Relaxed structures from a DFT study of these cases:
- bulk wurtzite Al0.75Sc0.25N; ordered alloy with zigzag chains of the rarer cation, stress-free
- bulk rock-salt TaN; stress-free
- a shorted capacitor of wurtzite Al0.75Sc0.25N (0001) between N-ended TaN(111) electrodes; 8 cation planes thick, ordered alloy with zigzag chains of the rarer cation, rock-salt TaN strained to fit the film, abrupt single-domain model

They can include metastable forms, forms that only their symmetry keeps from distorting, and reference structures, such as a clean host or a free molecule. Many lattices were held, and may come from another functional. Learned potentials proposed many of the starting structures, and made any amorphous part.

A periodic stack of film and electrode (24 Al, 48 N, 8 Sc and 12 Ta atoms), relaxed in r2SCAN+rVV10 with its third lattice vector free:
92
Lattice="6.4267 0 0 -3.2458 5.5843 0 -0.3145 -1.6525 29.2851" pbc="T T T"
Al -1.622 2.788 0.162
Al -0.015 5.565 0.154
N 1.557 2.956 1.741
N 6.318 -0.023 1.882
N 3.284 -0.049 1.984
N -1.632 2.809 1.998
Sc 1.579 0.997 2.423
Al 3.145 3.751 2.434
Al 4.801 0.935 2.498
Al -0.012 3.737 2.499
N 3.157 3.608 4.328
N 4.707 0.997 4.377
N -0.031 3.717 4.4
N 1.653 0.988 4.546
Al -1.661 2.794 4.945
Sc -0.064 -0.031 4.997
Al 3.218 -0.001 4.971
Al 1.576 2.824 4.999
N 3.317 -0.055 6.855
N -1.639 2.814 6.874
N 1.58 2.944 6.871
N -0.09 -0.031 7.096
Sc 1.65 0.978 7.47
Al 4.774 0.962 7.493
Al -0.025 3.746 7.465
Al 3.18 3.709 7.509
N 4.67 1.016 9.369
N 3.174 3.594 9.379
N -0.05 3.73 9.383
N 1.661 0.989 9.58
Sc -0.078 -0.018 9.958
Al 3.214 -0.005 10.002
Al -1.656 2.797 9.981
Al 1.566 2.83 10.004
N 3.317 -0.063 11.872
N -1.632 2.809 11.891
N 1.567 2.947 11.874
N -0.096 -0.033 12.083
Sc 1.646 0.979 12.46
Al 4.772 0.959 12.499
Al -0.027 3.743 12.491
Al 3.176 3.706 12.501
N 4.66 1.017 14.368
N 3.171 3.581 14.372
N -0.054 3.727 14.407
N 1.669 0.991 14.574
Sc -0.079 -0.021 14.904
Al 3.215 -0.002 15.014
Al -1.665 2.788 14.998
Al 1.568 2.826 15.014
N 3.309 -0.06 16.894
N -1.648 2.798 16.925
N 1.562 2.934 16.895
N -0.119 -0.044 16.977
Sc 1.602 0.946 17.44
Al 4.79 0.927 17.518
Al -0.036 3.743 17.49
Al 3.164 3.737 17.484
N 4.803 0.947 19.425
N -0.046 3.712 19.404
N 3.163 3.724 19.389
N 1.53 0.966 19.531
Ta -0.061 1.887 20.344
Ta 4.928 -1.018 20.477
Ta 1.572 -0.94 20.605
Ta 3.153 1.901 20.582
N 3.275 -0.001 21.682
N -0.09 0.112 21.689
N 1.388 2.834 21.7
N -1.56 2.695 21.756
Ta 3.144 3.717 22.744
Ta 1.592 0.997 22.824
Ta -0.292 3.923 23.027
Ta 4.546 1.001 23.137
N 4.816 -0.934 24.069
N 1.42 -0.833 24.059
N -0.06 1.87 24.063
N 3.087 1.959 24.119
Ta 1.54 2.766 25.196
Ta 0.074 -0.081 25.383
N 4.715 0.938 26.312
N 1.466 0.994 26.336
N -0.107 3.782 26.35
N -3.319 3.804 26.456
Ta -1.621 2.739 27
Ta 3.121 0.04 27.102
N 3.021 1.885 28.559
N 1.502 -0.686 28.689
N 4.275 -0.59 28.761
N -0.476 2.142 28.75
Sc 6.045 -1.616 28.883
Al 1.248 1.203 29.102
